Relaxed structures from a DFT study of one CO2 molecule in organosilicate glass (SiCOH) with CH2 as a quarter of its bridges (modelled as Si32C16O48H32)

They can include metastable forms, forms that only their symmetry keeps from distorting, and reference structures, such as a clean host or a free molecule. Many lattices were held, and may come from another functional. Learned potentials proposed many of the starting structures, and made any amorphous part.

A cell of the film with one added CO2 (17 C, 32 H, 50 O and 32 Si atoms), relaxed in r2SCAN+rVV10:
131
Lattice="12.4767 0.0585 -0.1955 0.0595 11.8126 0.023 -0.1961 0.0232 11.8297" pbc="T T T"
Si 1.898 10.914 0.072
H 2.326 3.877 0.181
C 2.329 2.813 0.445
C 10.242 0.214 0.491
H 7.553 8.561 0.536
H 1.275 2.542 0.61
O 0.442 11.222 0.649
Si 6.661 6.277 0.672
H 9.374 11.468 0.689
H 10.036 1.247 0.796
H 7.366 3.925 0.943
H 8.822 7.397 0.9
H 2.384 5.937 1.029
O 5.115 6.734 1.072
C 7.791 7.684 1.156
O 2.907 10.713 1.319
O 5.295 11.776 1.258
Si 11.685 11.3 1.503
C 7.123 4.742 1.633
O 11.357 9.746 1.935
O 4.733 3.234 1.97
H 11.913 5.067 2.028
Si 3.204 2.69 2.074
C 2.461 6.279 2.068
H 1.892 7.218 2.125
H 8.018 4.936 2.239
Si 3.983 11.542 2.192
Si 4.238 6.65 2.455
O 3.269 1.146 2.607
Si 5.793 4.187 2.769
Si 7.811 8.241 2.922
C 12.133 0.481 2.966
H 0.716 0.684 3.042
H 11.577 1.428 2.964
C 12.306 4.97 3.049
O 2.35 3.578 3.133
O 6.64 9.346 3.215
O 8.928 11.734 3.168
Si 1.703 5.084 3.273
O 4.931 5.457 3.339
O 4.341 8.025 3.316
O 9.248 8.886 3.276
Si 10.848 9.069 3.321
C 7.769 0.234 3.396
H 12.09 3.939 3.372
O 11.568 7.636 3.543
O 4.369 10.667 3.477
O 6.691 0.587 3.663
Si 5.146 9.306 3.868
O 6.46 3.397 4.004
O 7.558 7.04 4.005
H 9.198 2.255 4.084
Si 11.432 6.14 4.202
O 9.823 5.802 4.343
O 11.236 10.054 4.534
O 2.121 5.665 4.736
Si 11.962 11.514 4.66
H 9.788 3.643 4.947
C 9.135 2.771 5.052
Si 8.507 6.353 5.142
Si 7.397 3.397 5.328
O 10.935 0.665 5.513
O 5.209 9.272 5.489
H 1.513 10.236 5.49
H 1.725 0.169 5.602
C 1.054 11.182 5.803
C 12.15 6.025 5.916
C 7.514 5.087 6.029
H 6.507 5.509 6.139
Si 1.485 5.549 6.231
Si 9.829 1.553 6.261
O 9.03 7.415 6.268
O 6.622 2.4 6.372
H 1.367 3.068 6.413
H 11.978 7 6.39
O 6.148 11.6 6.362
H 11.55 5.301 6.487
O 8.562 0.63 6.729
H 2.976 3.728 6.674
Si 5.979 10.026 6.69
C 1.913 3.87 6.929
O 7.453 9.387 6.859
Si 6.989 0.964 6.989
H 7.936 4.998 7.04
O 2.228 6.671 7.15
H 4.963 6.948 7.273
Si 8.413 8.263 7.509
O 10.557 2.212 7.574
O 11.613 10.504 7.58
Si 0.604 11.159 7.577
O 0.418 0.896 8.043
H 5.021 5.341 7.98
O 5.145 9.861 8.078
C 4.838 6.399 8.222
O 9.64 8.903 8.325
H 12.369 7.554 8.376
O 7.537 7.316 8.496
O 1.644 10.325 8.512
O 6.699 1.032 8.585
Si 11.838 1.963 8.553
Si 3.028 6.621 8.579
Si 1.692 3.715 8.758
Si 11.045 9.555 8.779
O 0.107 3.323 9.024
C 12.348 8.306 9.175
O 2.791 8.071 9.278
O 2.582 2.508 9.418
Si 6.182 6.972 9.374
Si 1.537 9.06 9.535
C 2.201 5.3 9.614
Si 5.686 9.861 9.613
O 7.218 10.453 9.607
O 8.992 0.578 9.73
Si 7.447 0.234 9.775
O 11.408 1.323 9.983
H 1.306 5.781 10.036
H 12.107 7.787 10.111
O 5.725 8.351 10.146
O 10.832 10.498 10.091
Si 10.362 0.194 10.517
H 2.853 5.064 10.464
H 5.932 4.88 10.623
H 7.6 5.397 10.575
O 4.851 10.829 10.614
C 6.574 5.77 10.711
O 2.071 0.364 10.934
Si 2.77 1.825 10.869
O 4.369 1.596 11.066
O 1.69 9.578 11.059
O 6.792 0.649 11.207
Si 5.233 0.311 11.497

A cell of the film with one added CO2 (17 C, 32 H, 50 O and 32 Si atoms), relaxed in r2SCAN+rVV10:
131
Lattice="12.4767 0.0585 -0.1955 0.0595 11.8126 0.023 -0.1961 0.0232 11.8297" pbc="T T T"
Si 1.937 10.88 -0.001
H 2.481 3.882 0.092
C 2.427 2.821 0.36
C 10.318 0.243 0.495
H 1.357 2.602 0.502
H 7.672 8.512 0.54
O 0.499 11.227 0.602
Si 6.705 6.258 0.676
H 9.42 11.561 0.723
H 10.182 1.3 0.761
H 7.366 3.89 0.936
H 2.422 5.905 0.966
H 8.89 7.311 0.953
O 5.163 6.739 1.063
C 7.862 7.636 1.177
O 2.945 10.608 1.229
O 5.325 11.703 1.227
Si 11.762 11.301 1.479
C 7.14 4.708 1.63
O 11.409 9.751 1.902
Si 3.235 2.646 2.014
O 4.783 3.15 2.043
H 11.939 5.063 1.993
C 2.488 6.246 2.006
H 1.906 7.177 2.062
Si 3.986 11.461 2.109
H 8.044 4.888 2.226
Si 4.253 6.635 2.424
O 3.241 1.072 2.472
Si 5.821 4.176 2.785
C 12.231 0.467 2.942
H 11.706 1.431 2.937
Si 7.852 8.24 2.93
H 0.822 0.64 3.021
C 12.344 4.965 3.009
O 2.35 3.524 3.055
Si 1.739 5.044 3.213
O 9.263 8.977 3.242
O 6.627 9.288 3.178
H 12.116 3.938 3.339
O 4.931 5.439 3.307
O 4.33 7.984 3.326
Si 10.873 9.082 3.285
O 4.32 10.602 3.421
O 11.556 7.63 3.493
Si 5.145 9.274 3.841
O 5.917 0.884 3.894
O 7.659 7.05 4.042
H 9.034 1.981 4.121
O 6.501 3.494 4.075
Si 11.49 6.138 4.17
O 9.898 5.756 4.35
O 11.294 10.055 4.498
C 5.028 1.239 4.564
H 9.85 3.452 4.638
Si 12.048 11.501 4.633
O 2.187 5.612 4.672
C 9.166 2.667 4.974
O 4.124 1.595 5.213
Si 8.607 6.338 5.164
Si 7.5 3.395 5.347
O 11.025 0.655 5.485
O 5.233 9.31 5.46
H 1.594 10.218 5.472
H 1.801 0.153 5.581
C 1.131 11.164 5.776
C 12.25 6.069 5.869
C 7.662 5.061 6.085
Si 9.92 1.539 6.239
Si 1.568 5.523 6.176
H 6.656 5.468 6.253
H 12.145 7.078 6.29
O 9.152 7.397 6.284
O 6.733 2.37 6.378
H 1.405 3.043 6.368
O 6.268 11.576 6.415
H 11.626 5.413 6.493
H 3.022 3.675 6.6
Si 6.044 9.995 6.673
O 8.681 0.617 6.779
O 7.496 9.309 6.812
C 1.967 3.839 6.876
Si 7.112 0.948 7.027
H 8.139 4.969 7.071
O 2.348 6.632 7.083
H 5.076 6.927 7.247
O 10.661 2.23 7.529
Si 8.49 8.242 7.505
Si 0.673 11.145 7.547
O 11.675 10.508 7.562
O 0.498 0.876 8.031
H 5.116 5.32 7.956
O 5.2 9.81 8.051
C 4.937 6.38 8.195
O 9.682 8.943 8.321
Si 11.921 1.952 8.532
Si 3.121 6.591 8.526
O 7.634 7.289 8.505
H -0.092 7.482 8.482
O 1.715 10.287 8.453
O 6.79 1.047 8.612
Si 1.787 3.681 8.708
Si 11.108 9.557 8.759
O 0.206 3.299 9.018
O 2.85 8.035 9.23
C -0.083 8.215 9.298
O 2.688 2.469 9.351
Si 6.268 6.946 9.367
Si 1.586 9.016 9.464
C 2.306 5.265 9.557
Si 5.746 9.829 9.583
O 7.274 10.43 9.558
O 9.063 0.532 9.735
Si 7.518 0.201 9.782
O 11.466 1.316 9.957
H 1.413 5.739 9.993
H 12.165 7.738 10.032
O 5.799 8.325 10.132
O 10.931 10.485 10.09
H 2.971 5.033 10.399
Si 10.441 0.178 10.514
H 5.981 4.865 10.62
H 7.655 5.361 10.592
O 4.907 10.797 10.574
C 6.633 5.748 10.714
Si 2.859 1.796 10.81
O 2.142 0.341 10.89
O 4.452 1.558 11.04
O 1.691 9.548 10.986
O 6.863 0.583 11.219
Si 5.295 0.26 11.479

A cell of the film with one added CO2 (17 C, 32 H, 50 O and 32 Si atoms), relaxed in r2SCAN+rVV10:
131
Lattice="12.0024 0.1335 0.069 0.1336 11.9619 -0.0575 0.0689 -0.0571 11.9627" pbc="T T T"
O 1.159 1.305 0.007
H 1.11 5.453 0.112
Si 3.2 9.632 0.084
H 7.18 0.171 0.16
H 4.366 7.585 0.408
C 4.735 8.626 0.363
O 10.418 10.009 0.443
O 5.265 2.78 0.619
C 8.249 11.792 0.561
H 8.772 0.709 0.702
C 1.906 1.257 0.906
O 6.361 5.02 1.464
Si 10.421 6.49 1.528
O 7.121 7.543 1.476
O 2.348 9.83 1.465
O 2.636 1.222 1.818
H 9.101 4.463 1.761
Si 5.942 8.659 1.763
Si 5.705 3.604 1.918
O 11.887 5.985 2.034
Si 10.456 9.58 1.996
O 10.244 7.988 2.124
O 6.644 10.087 2.076
C 9.081 5.455 2.228
Si 7.356 6.09 2.19
Si 7.907 11.113 2.237
O 11.889 10.019 2.586
O 6.805 2.736 2.709
Si 1.412 9.384 2.72
O 2.308 5.35 2.792
O 9.234 10.318 2.772
O 4.442 3.851 2.877
O 1.404 7.786 2.956
Si 0.976 6.226 3.113
O 5.16 8.171 3.118
H 9.298 5.315 3.296
O 7.435 0.275 3.407
O 6.858 6.259 3.748
H 4.206 11.788 3.691
Si 3.472 4.767 3.777
Si 7.172 1.785 3.967
O 1.94 10.126 4.044
H 9.171 3.129 4.055
Si 5.529 7.05 4.241
H 5.288 10.508 4.202
O 4.305 6.017 4.414
H 11.441 5.159 4.561
C 4.533 11.21 4.571
H 2.218 2.935 4.716
C 8.624 2.54 4.803
C 0.257 5.711 4.759
O 5.891 1.659 4.969
H 9.305 1.724 5.087
C 2.679 3.841 5.139
Si 3.055 10.29 5.192
H 11.796 6.7 5.338
O 5.838 7.761 5.665
O 3.444 8.806 5.739
Si 5.165 0.462 5.783
H 3.419 3.501 5.874
Si 1.352 4.823 5.982
H 9.644 5.634 6.018
H 7.909 5.892 6.167
Si 8.495 3.477 6.44
O 2.387 11.109 6.435
C 8.752 5.318 6.575
O 3.995 1.121 6.723
Si 4.686 8.321 6.665
O 6.384 11.745 6.751
O 0.501 3.808 6.949
O 1.995 5.974 6.924
H 11.071 0.279 7.013
H 6.104 3.613 7.138
O 9.788 2.873 7.25
H 9.513 11.862 7.285
Si 2.704 0.402 7.408
O 1.462 1.412 7.43
H 6.767 1.99 7.371
C 6.994 3.058 7.462
O 4.219 7.146 7.649
O 5.177 9.565 7.555
C 10.331 0.19 7.82
O 7.737 9.916 8.046
Si 6.311 10.651 7.958
Si 0.863 2.743 8.12
Si 2.728 6.742 8.123
H 11.328 6.277 8.24
Si 8.949 5.861 8.373
O 8.391 7.393 8.431
Si 10.096 1.906 8.518
O 1.871 8.056 8.504
O 10.198 9.355 8.542
H 1.202 10.566 8.466
O 3.209 11.849 8.838
H 10.945 4.703 8.878
Si 8.676 8.902 8.906
C 10.708 5.768 8.999
Si 10.847 10.811 8.973
O 11.559 2.466 9.054
O 2.001 3.353 9.084
Si 7.399 3.403 9.23
O 7.995 4.928 9.332
O 2.908 5.815 9.417
C 0.598 10.371 9.359
C 5.921 11.39 9.606
H 6.428 0.316 9.766
C 8.741 2.211 9.79
Si 1.19 8.694 9.846
H 8.311 1.243 10.068
O 6.032 3.299 10.132
H 0.894 11.122 10.103
Si 4.217 11.909 10.111
Si 2.334 4.511 10.179
O 10.002 11.341 10.283
H 6.294 10.681 10.354
O 12.073 7.793 10.465
Si 11.491 6.275 10.614
O 4.143 1.48 10.661
H 9.209 2.594 10.709
C 8.382 9.069 10.73
H 7.309 9.035 10.941
O 2.338 8.768 11.001
Si 4.789 2.896 11.074
O 3.584 3.977 11.078
C 0.831 4.957 11.13
H 8.794 8.167 11.204
H 0.324 4.021 11.418
H 5.358 8.6 11.376
O 3.638 11.016 11.354
Si 9.268 10.526 11.475
O 10.424 6.36 11.871

A cell of the film with one added CO2 (17 C, 32 H, 50 O and 32 Si atoms), relaxed in r2SCAN+rVV10:
131
Lattice="12.0024 0.1335 0.069 0.1336 11.9619 -0.0575 0.0689 -0.0571 11.9627" pbc="T T T"
H 7.174 0.163 0.134
H 1.103 5.452 0.127
Si 3.205 9.632 0.072
H 4.367 7.589 0.423
C 4.739 8.629 0.372
O 10.459 10.07 0.427
C 8.248 11.806 0.539
O 5.298 2.769 0.583
H 8.751 0.736 0.681
O 6.328 5.034 1.468
Si 10.396 6.503 1.515
O 7.115 7.549 1.488
O 2.346 9.799 1.45
H 9.096 4.469 1.761
Si 5.942 8.67 1.778
Si 5.69 3.602 1.893
O 11.86 6.023 2.036
Si 10.474 9.601 1.968
O 10.202 8.016 2.063
O 6.655 10.099 2.063
C 9.066 5.461 2.226
Si 7.341 6.09 2.191
Si 7.912 11.131 2.219
O 11.902 9.995 2.593
O 6.79 2.759 2.709
Si 1.429 9.371 2.721
O 9.258 10.352 2.744
O 4.39 3.806 2.816
O 2.268 5.322 2.761
O 1.421 7.776 2.982
Si 0.96 6.224 3.115
O 5.174 8.191 3.146
H 9.289 5.327 3.294
O 7.448 0.301 3.38
Si 3.441 4.736 3.728
H 4.28 11.743 3.696
O 6.857 6.26 3.754
Si 7.173 1.801 3.957
H 9.166 3.151 4.026
O 1.977 10.132 4.026
Si 5.509 7.026 4.237
O 4.287 5.986 4.339
H 5.343 10.477 4.271
H 11.446 5.139 4.566
C 4.576 11.187 4.599
H 2.19 2.917 4.705
C 8.629 2.563 4.78
C 0.255 5.702 4.761
O 5.899 1.658 4.964
O 7.709 9.647 5.041
H 9.316 1.75 5.059
C 2.668 3.821 5.109
C 8.736 9.114 5.2
Si 3.075 10.282 5.193
H 11.785 6.687 5.338
O 9.761 8.576 5.362
O 5.793 7.655 5.7
O 3.444 8.795 5.747
Si 5.183 0.468 5.798
H 3.42 3.481 5.833
Si 1.364 4.818 5.972
H 9.664 5.665 6.005
H 7.927 5.909 6.157
Si 8.508 3.5 6.418
O 2.394 11.109 6.424
C 8.775 5.339 6.561
O 3.994 1.129 6.712
Si 4.68 8.309 6.68
O 6.4 11.797 6.798
O 2.043 5.962 6.897
H 11.083 0.278 6.987
O 0.522 3.811 6.957
H 6.12 3.67 7.111
O 9.795 2.877 7.225
H 6.754 2.036 7.341
H 9.524 11.854 7.259
Si 2.713 0.399 7.401
O 1.466 1.404 7.437
C 6.999 3.098 7.434
O 5.222 9.574 7.505
O 4.195 7.198 7.726
C 10.341 0.188 7.792
Si 6.332 10.659 7.962
Si 0.867 2.737 8.123
Si 2.701 6.743 8.132
O 7.769 9.935 8.055
H 11.338 6.346 8.241
Si 8.969 5.877 8.361
O 8.399 7.408 8.42
Si 10.092 1.906 8.491
O 1.79 8.024 8.495
O 10.219 9.357 8.544
H 1.231 10.576 8.503
H 10.987 4.744 8.83
O 3.226 11.831 8.824
Si 8.698 8.909 8.916
O 11.552 2.461 9.044
C 10.73 5.8 8.984
Si 10.86 10.821 8.96
O 1.992 3.334 9.11
Si 7.402 3.423 9.205
O 8.022 4.938 9.321
O 2.873 5.81 9.422
C 0.602 10.376 9.377
C 5.924 11.344 9.626
H 6.457 0.243 9.834
C 8.728 2.207 9.753
Si 1.175 8.688 9.857
H 8.283 1.24 10.012
O 6.035 3.327 10.104
H 0.888 11.113 10.137
Si 4.225 11.901 10.107
Si 2.327 4.502 10.194
O 10.004 11.366 10.258
H 6.253 10.595 10.356
O 12.066 7.802 10.521
O 4.168 1.484 10.61
Si 11.491 6.274 10.622
H 9.192 2.568 10.683
C 8.42 9.072 10.74
Si 4.798 2.898 11.046
O 2.364 8.763 10.969
H 7.353 9.017 10.972
O 3.595 3.98 11.072
C 0.825 4.951 11.147
H 8.859 8.179 11.209
H 0.312 4.022 11.442
H 5.375 8.59 11.392
O 3.635 11.021 11.351
Si 9.288 10.552 11.463
O 10.401 6.333 11.859

A cell of the film with one added CO2 (17 C, 32 H, 50 O and 32 Si atoms), relaxed in r2SCAN+rVV10:
131
Lattice="12.0024 0.1335 0.069 0.1336 11.9619 -0.0575 0.0689 -0.0571 11.9627" pbc="T T T"
H 7.192 0.157 0.131
H 1.202 5.648 0.079
Si 3.187 9.646 0.09
O 10.926 2.033 0.408
H 4.347 7.581 0.402
C 4.715 8.622 0.35
O 10.433 10.012 0.466
C 8.261 11.798 0.546
O 5.272 2.751 0.625
H 8.762 0.728 0.701
O 7.111 7.542 1.446
O 6.327 5.024 1.455
Si 10.417 6.501 1.531
O 2.343 9.815 1.48
H 9.094 4.474 1.661
Si 5.934 8.659 1.741
Si 5.691 3.602 1.916
Si 10.45 9.583 2.019
O 6.638 10.089 2.05
O 11.871 5.982 2.053
O 10.235 7.991 2.15
C 9.067 5.443 2.175
Si 7.347 6.088 2.159
Si 7.898 11.119 2.22
O 11.881 10.025 2.612
O 6.796 2.766 2.731
Si 1.404 9.383 2.734
O 2.298 5.36 2.807
O 9.219 10.324 2.776
O 4.409 3.833 2.857
O 1.379 7.786 2.982
Si 0.96 6.224 3.134
O 5.16 8.168 3.101
H 9.276 5.25 3.237
O 7.414 0.286 3.382
O 6.872 6.265 3.725
H 4.223 11.768 3.696
Si 3.467 4.765 3.775
Si 7.164 1.788 3.969
H 9.183 3.099 4.068
O 1.943 10.128 4.052
Si 5.54 7.048 4.221
H 5.301 10.496 4.226
O 4.326 6.002 4.401
H 11.431 5.145 4.582
C 4.54 11.199 4.583
H 2.223 2.927 4.716
C 8.617 2.529 4.816
C 0.249 5.695 4.78
O 5.884 1.655 4.973
H 9.282 1.707 5.118
C 2.681 3.833 5.14
Si 3.058 10.282 5.2
H 11.791 6.681 5.366
O 5.849 7.767 5.641
O 3.444 8.796 5.743
Si 5.161 0.461 5.795
H 3.425 3.493 5.871
Si 1.353 4.804 5.994
H 9.643 5.639 6.018
H 7.911 5.909 6.179
Si 8.484 3.488 6.444
O 2.389 11.108 6.436
C 8.752 5.327 6.579
O 3.987 1.119 6.729
Si 4.699 8.31 6.651
O 6.378 11.748 6.766
O 2.007 5.953 6.93
H 11.018 0.292 6.986
O 0.512 3.789 6.973
H 6.097 3.651 7.14
O 9.779 2.892 7.262
H 9.472 11.86 7.292
Si 2.708 0.39 7.426
H 6.735 2.018 7.372
O 1.464 1.398 7.477
C 6.978 3.081 7.465
O 5.18 9.553 7.549
O 4.253 7.113 7.619
C 10.295 0.197 7.808
O 7.736 9.908 8.036
Si 6.308 10.641 7.963
Si 2.769 6.713 8.116
Si 0.853 2.73 8.154
H 11.357 6.202 8.24
H 1.155 10.46 8.268
Si 8.961 5.86 8.38
O 8.408 7.394 8.442
Si 10.067 1.905 8.517
O 1.93 8.03 8.509
O 10.198 9.37 8.527
O 3.227 11.817 8.843
Si 8.683 8.909 8.902
Si 10.862 10.819 8.946
H 10.924 4.673 8.95
C 10.717 5.749 9.016
O 11.535 2.443 9.075
O 1.957 3.343 9.152
Si 7.386 3.416 9.235
C 0.63 10.363 9.226
O 8.006 4.93 9.341
O 2.97 5.776 9.4
C 5.926 11.363 9.618
H 6.447 0.276 9.79
C 8.71 2.2 9.784
Si 1.206 8.712 9.805
H 1.018 11.155 9.872
H 8.267 1.232 10.043
Si 4.228 11.902 10.122
O 6.03 3.333 10.15
Si 2.351 4.519 10.205
O 10.095 11.351 10.306
O 12.055 7.839 10.406
H 6.286 10.637 10.357
O 4.169 1.486 10.619
Si 11.503 6.318 10.609
H 9.17 2.563 10.715
C 8.413 9.092 10.725
O 2.306 8.809 11.001
H 7.346 9.055 10.961
Si 4.791 2.891 11.082
O 3.585 3.97 11.111
C 0.881 5.06 11.162
H 8.838 8.192 11.193
H 5.331 8.596 11.359
O 3.656 11.022 11.372
O 1.025 1.008 11.506
Si 9.306 10.541 11.475
H 0.384 4.17 11.578
O 10.446 6.411 11.871
C 12.006 1.553 11.961

A cell of the film with one added CO2 (17 C, 32 H, 50 O and 32 Si atoms), relaxed in r2SCAN+rVV10:
131
Lattice="12.0024 0.1335 0.069 0.1336 11.9619 -0.0575 0.0689 -0.0571 11.9627" pbc="T T T"
H 7.168 0.13 0.142
H 1.136 5.492 0.083
Si 3.203 9.643 0.075
C 4.738 8.632 0.343
H 4.367 7.591 0.382
O 10.422 9.993 0.432
C 8.246 11.777 0.543
O 5.249 2.764 0.613
H 8.749 0.707 0.683
O 6.352 5.01 1.449
O 7.122 7.534 1.449
Si 10.431 6.48 1.51
O 2.362 9.824 1.465
H 9.101 4.459 1.705
Si 5.945 8.653 1.744
Si 5.702 3.593 1.906
O 11.887 5.949 2.017
Si 10.462 9.571 1.986
O 10.276 7.976 2.122
O 6.649 10.078 2.067
C 9.081 5.443 2.189
Si 7.357 6.08 2.162
Si 7.914 11.104 2.224
O 10.797 1.156 2.336
O 11.895 10.036 2.569
C 11.921 1.107 2.661
O 6.808 2.728 2.692
Si 1.414 9.374 2.706
O 2.318 5.349 2.786
O 9.235 10.296 2.761
O 1.041 0.949 2.913
O 4.441 3.834 2.872
O 1.378 7.774 2.92
Si 0.973 6.21 3.094
O 5.164 8.159 3.097
H 9.296 5.282 3.255
O 7.443 0.265 3.394
O 6.871 6.254 3.725
H 4.16 11.813 3.689
Si 3.479 4.762 3.77
Si 7.178 1.776 3.95
H 9.179 3.112 4.047
O 1.931 10.088 4.047
H 5.265 10.53 4.141
Si 5.543 7.043 4.221
O 4.323 6.007 4.402
H 11.437 5.147 4.547
C 4.514 11.218 4.545
H 2.231 2.932 4.721
C 0.254 5.7 4.741
C 8.625 2.531 4.796
O 5.894 1.651 4.95
H 9.298 1.71 5.082
C 2.685 3.843 5.136
Si 3.054 10.28 5.181
H 11.792 6.691 5.316
O 5.857 7.759 5.642
O 3.463 8.803 5.728
Si 5.162 0.457 5.762
H 3.426 3.514 5.877
Si 1.352 4.824 5.969
H 9.637 5.628 6
H 7.903 5.884 6.156
Si 8.493 3.471 6.431
O 2.387 11.103 6.421
C 8.747 5.312 6.562
Si 4.705 8.31 6.647
O 3.996 1.117 6.706
O 6.378 11.729 6.726
O 0.505 3.808 6.94
O 1.982 5.987 6.905
H 11.069 0.278 7
H 6.106 3.603 7.135
O 9.792 2.873 7.241
H 9.511 11.86 7.274
Si 2.707 0.397 7.393
O 1.466 1.41 7.416
H 6.769 1.981 7.37
C 6.996 3.049 7.459
O 4.233 7.122 7.615
O 5.192 9.544 7.553
C 10.329 0.189 7.807
Si 6.315 10.645 7.943
O 7.748 9.922 8.031
Si 0.868 2.741 8.107
Si 2.74 6.743 8.098
H 11.335 6.253 8.219
Si 8.951 5.859 8.358
O 8.397 7.393 8.41
H 1.201 10.559 8.425
Si 10.098 1.904 8.507
O 1.908 8.069 8.489
O 10.205 9.354 8.525
O 3.212 11.84 8.821
H 10.938 4.692 8.876
Si 8.683 8.901 8.887
O 11.565 2.457 9.044
C 10.71 5.76 8.983
Si 10.853 10.809 8.957
O 2.001 3.346 9.079
Si 7.404 3.402 9.227
O 7.998 4.928 9.321
C 0.609 10.372 9.326
O 2.916 5.811 9.388
C 5.924 11.39 9.588
H 6.429 0.317 9.746
C 8.749 2.21 9.783
Si 1.205 8.7 9.824
H 8.319 1.244 10.065
O 6.048 3.3 10.141
H 0.917 11.127 10.059
Si 4.22 11.911 10.095
Si 2.345 4.514 10.162
H 6.3 10.682 10.336
O 10.024 11.336 10.278
O 12.082 7.796 10.422
O 4.146 1.489 10.616
Si 11.501 6.281 10.59
H 9.219 2.595 10.7
C 8.39 9.066 10.711
H 7.317 9.035 10.921
O 2.33 8.779 10.998
Si 4.789 2.893 11.062
O 3.598 3.988 11.058
C 0.847 4.974 11.115
H 8.8 8.162 11.184
O 3.642 11.021 11.338
H 0.344 4.047 11.432
H 5.361 8.612 11.356
Si 9.276 10.519 11.463
O 10.439 6.373 11.852

A cell of the film with one added CO2 (17 C, 32 H, 50 O and 32 Si atoms), relaxed in r2SCAN+rVV10:
131
Lattice="12.0024 0.1335 0.069 0.1336 11.9619 -0.0575 0.0689 -0.0571 11.9627" pbc="T T T"
Si 3.238 9.578 0.14
H 7.201 0.208 0.203
C 4.793 8.588 0.394
O 10.437 10.018 0.355
H 4.439 7.546 0.467
O 5.087 3.246 0.596
C 8.279 11.814 0.572
H 8.814 0.723 0.7
O 3.32 5.549 0.694
C 2.791 4.554 1.015
O 2.249 3.561 1.301
Si 10.649 6.531 1.514
O 7.234 7.546 1.493
O 2.521 9.922 1.571
O 6.602 4.995 1.774
Si 6.029 8.647 1.774
H 9.312 4.538 1.882
O 0.15 5.922 1.914
Si 10.565 9.638 1.916
Si 5.704 3.673 1.997
O 10.492 8.04 2.08
O 6.714 10.089 2.092
Si 7.985 11.106 2.25
C 9.317 5.551 2.303
Si 7.58 6.172 2.317
O 11.976 10.202 2.447
O 6.572 2.422 2.515
Si 1.46 9.546 2.742
O 9.319 10.29 2.722
O 1.395 7.963 3.022
O 4.525 3.971 3.061
O 5.278 8.153 3.145
O 2.504 5.653 3.156
Si 1.065 6.395 3.193
H 9.576 5.456 3.366
O 7.594 0.242 3.474
H 4.133 11.863 3.692
Si 7.141 1.753 3.883
H 8.268 3.816 3.937
O 7.166 6.481 3.881
Si 3.655 4.925 4.042
O 1.871 10.272 4.119
H 5.221 10.549 4.111
H 9.428 2.569 4.338
Si 5.769 7.167 4.341
C 8.407 2.917 4.547
H 11.434 5.269 4.49
C 4.493 11.251 4.532
O 4.653 6.047 4.643
C 0.21 5.843 4.736
H 2.396 3.097 4.935
O 5.931 1.614 4.958
Si 3.049 10.339 5.218
H 11.706 6.802 5.324
C 2.763 4.042 5.361
O 5.967 7.977 5.728
O 3.474 8.835 5.679
Si 5.175 0.438 5.763
Si 1.267 4.964 5.988
H 9.656 5.591 6.087
H 3.406 3.769 6.207
H 7.921 5.837 6.183
Si 8.427 3.45 6.346
C 8.752 5.265 6.619
O 2.48 11.086 6.551
O 4.043 1.142 6.716
O 0.33 3.826 6.716
Si 4.683 8.355 6.654
O 6.362 11.638 6.7
H 11.351 12.051 6.921
O 9.676 2.582 6.955
O 1.718 6.128 7.037
H 6.066 3.65 7.126
H 9.649 11.642 7.123
O 1.459 1.448 7.218
H 6.676 1.996 7.284
Si 2.728 0.478 7.407
C 6.943 3.05 7.4
O 4.173 7.07 7.471
O 5.084 9.539 7.67
C 10.547 11.981 7.665
Si 0.764 2.759 7.859
Si 6.28 10.604 7.959
Si 2.702 6.83 8.103
O 7.694 9.839 8.052
H 11.258 6.114 8.194
Si 10.068 1.757 8.301
Si 8.89 5.8 8.406
O 8.334 7.329 8.507
O 2.086 8.241 8.589
O 10.174 9.267 8.592
O 1.891 3.472 8.747
O 11.497 2.425 8.81
H 1.275 10.749 8.808
H 10.833 4.589 8.92
Si 8.634 8.849 8.941
O 3.039 0.162 8.966
C 10.64 5.669 8.99
Si 10.848 10.725 8.98
Si 7.41 3.301 9.166
O 7.944 4.84 9.35
O 2.891 5.873 9.373
C 0.568 10.354 9.544
C 5.915 11.459 9.543
H 6.328 0.45 9.582
C 8.764 2.088 9.604
H 8.3 1.129 9.855
Si 2.302 4.482 9.939
Si 1.244 8.682 9.925
O 6.116 3.05 10.132
Si 4.223 11.905 10.143
O 9.932 11.33 10.214
O 12.139 7.679 10.294
H 6.38 10.879 10.35
H 0.654 11.003 10.426
H 9.273 2.405 10.526
Si 11.51 6.201 10.528
O 3.582 3.776 10.608
C 8.317 9.081 10.755
H 7.239 9.11 10.933
O 4.272 1.329 11.002
Si 4.805 2.844 11.036
C 0.813 4.827 10.958
H 0.298 3.88 11.178
O 2.237 8.672 11.223
O 3.634 10.859 11.232
H 8.675 8.182 11.275
H 5.392 8.554 11.393
Si 9.241 10.538 11.448
H 1.091 5.248 11.926
O 10.559 6.346 11.869
